Relaxed point defects in Nb2C (P-3m1)

Each is one defect in a periodic cell, named by the atoms that it adds and removes. Nearby atoms may have rearranged, and its site needn't be the most stable one. Unless it was free, the lattice is the bulk crystal's, which may come from another functional.

Ir in place of one Nb atom (C18IrNb35), relaxed in r2SCAN:
54
Lattice="-9.3998 0 0 4.6999 -8.1405 0 0 0 9.9658" pbc="T T T"
C -1.574 -8.131 0.005
C 1.583 -8.131 0.005
C 0.005 -5.429 0.018
C -7.825 -2.709 0.018
C -4.695 -2.724 0.005
C -1.566 -2.709 0.018
Ir -4.695 -6.329 1.217
Nb -4.695 -0.902 1.219
Nb -1.594 -6.325 1.254
Nb 1.603 -6.325 1.254
Nb -6.249 -3.645 1.254
Nb -3.141 -3.645 1.254
Nb 0.005 -3.616 1.261
Nb -7.848 -0.877 1.254
Nb -1.543 -0.877 1.254
Nb -3.148 -7.222 3.717
Nb 0.005 -7.228 3.723
Nb 3.158 -7.222 3.716
Nb -4.695 -4.543 3.716
Nb -6.267 -1.809 3.723
Nb -3.124 -1.809 3.723
Nb -1.557 -4.517 3.751
Nb 1.567 -4.517 3.751
Nb 0.005 -1.811 3.751
C -4.695 -8.138 4.979
C -1.566 -8.136 4.968
C 1.575 -8.136 4.968
C -6.262 -5.424 4.979
C -3.129 -5.424 4.979
C 0.005 -5.425 4.994
C -7.827 -2.71 4.994
C -4.695 -2.715 4.968
C -1.563 -2.71 4.994
Nb -4.695 -6.329 6.231
Nb -1.568 -6.333 6.227
Nb 1.577 -6.333 6.227
Nb -6.255 -3.619 6.227
Nb -3.135 -3.619 6.227
Nb 0.005 -3.615 6.25
Nb -7.828 -0.895 6.227
Nb -4.695 -0.902 6.219
Nb -1.562 -0.894 6.227
Nb -3.143 -7.225 8.743
Nb 0.004 -7.231 8.73
Nb 3.152 -7.225 8.743
Nb -4.695 -4.536 8.743
Nb -1.555 -4.516 8.722
Nb 1.564 -4.516 8.722
Nb -6.264 -1.808 8.73
Nb -3.127 -1.808 8.73
Nb 0.005 -1.815 8.722
C -3.105 -5.411 9.963
C 3.114 -5.411 9.963
C 0.005 -0.025 9.963

Ir in place of one C atom (C17IrNb36), relaxed in r2SCAN:
54
Lattice="-9.3998 0 0 4.6999 -8.1405 0 0 0 9.9658" pbc="T T T"
C 1.59 -8.134 0
C -1.549 -2.697 0
Ir -4.12 -7.805 0.346
Nb -1.659 -6.385 1.199
Nb 1.489 -6.345 1.231
Nb -0.05 -3.678 1.231
Nb -6.262 -3.615 1.227
Nb -3.129 -3.596 1.24
Nb -4.678 -0.912 1.24
Nb -1.524 -0.879 1.269
Nb -4.986 -5.914 1.491
Nb -7.615 -1.36 1.49
Nb -3.17 -7.257 3.694
Nb -0.004 -7.241 3.703
Nb -1.573 -4.524 3.703
Nb 1.603 -4.502 3.686
Nb 3.102 -7.241 3.766
Nb -4.679 -4.47 3.817
Nb -6.211 -1.817 3.817
Nb -3.137 -1.811 3.755
Nb -0.019 -1.834 3.765
C 0.022 -5.414 4.926
C -1.589 -8.129 4.954
C -3.135 -5.452 4.954
C 3.129 -5.424 4.996
C -1.58 -2.73 4.995
C 1.567 -2.719 4.995
C -3.154 -0.003 4.995
C -0.022 -0.013 4.97
C -4.676 -2.7 5.061
Nb -1.535 -6.313 6.147
Nb -4.715 -6.351 6.199
Nb 1.557 -6.33 6.22
Nb -0.003 -3.628 6.219
Nb -7.857 -0.908 6.199
Nb -1.582 -0.914 6.235
Nb -6.289 -3.631 6.256
Nb -3.127 -3.65 6.259
Nb -4.724 -0.883 6.259
Nb -2.913 -7.11 8.346
Nb 0.007 -7.252 8.712
Nb 3.134 -7.213 8.701
Nb -4.713 -4.52 8.725
Nb -1.577 -4.508 8.712
Nb 1.528 -4.545 8.703
Nb -6.271 -1.822 8.725
Nb -3.102 -1.791 8.725
Nb 0.02 -1.82 8.701
C -0.05 -5.456 9.943
C -3.196 -5.446 9.942
C 3.044 -5.418 9.888
C 1.53 -2.796 9.888
C -6.314 -0.045 9.942
C -4.68 -2.702 9.953
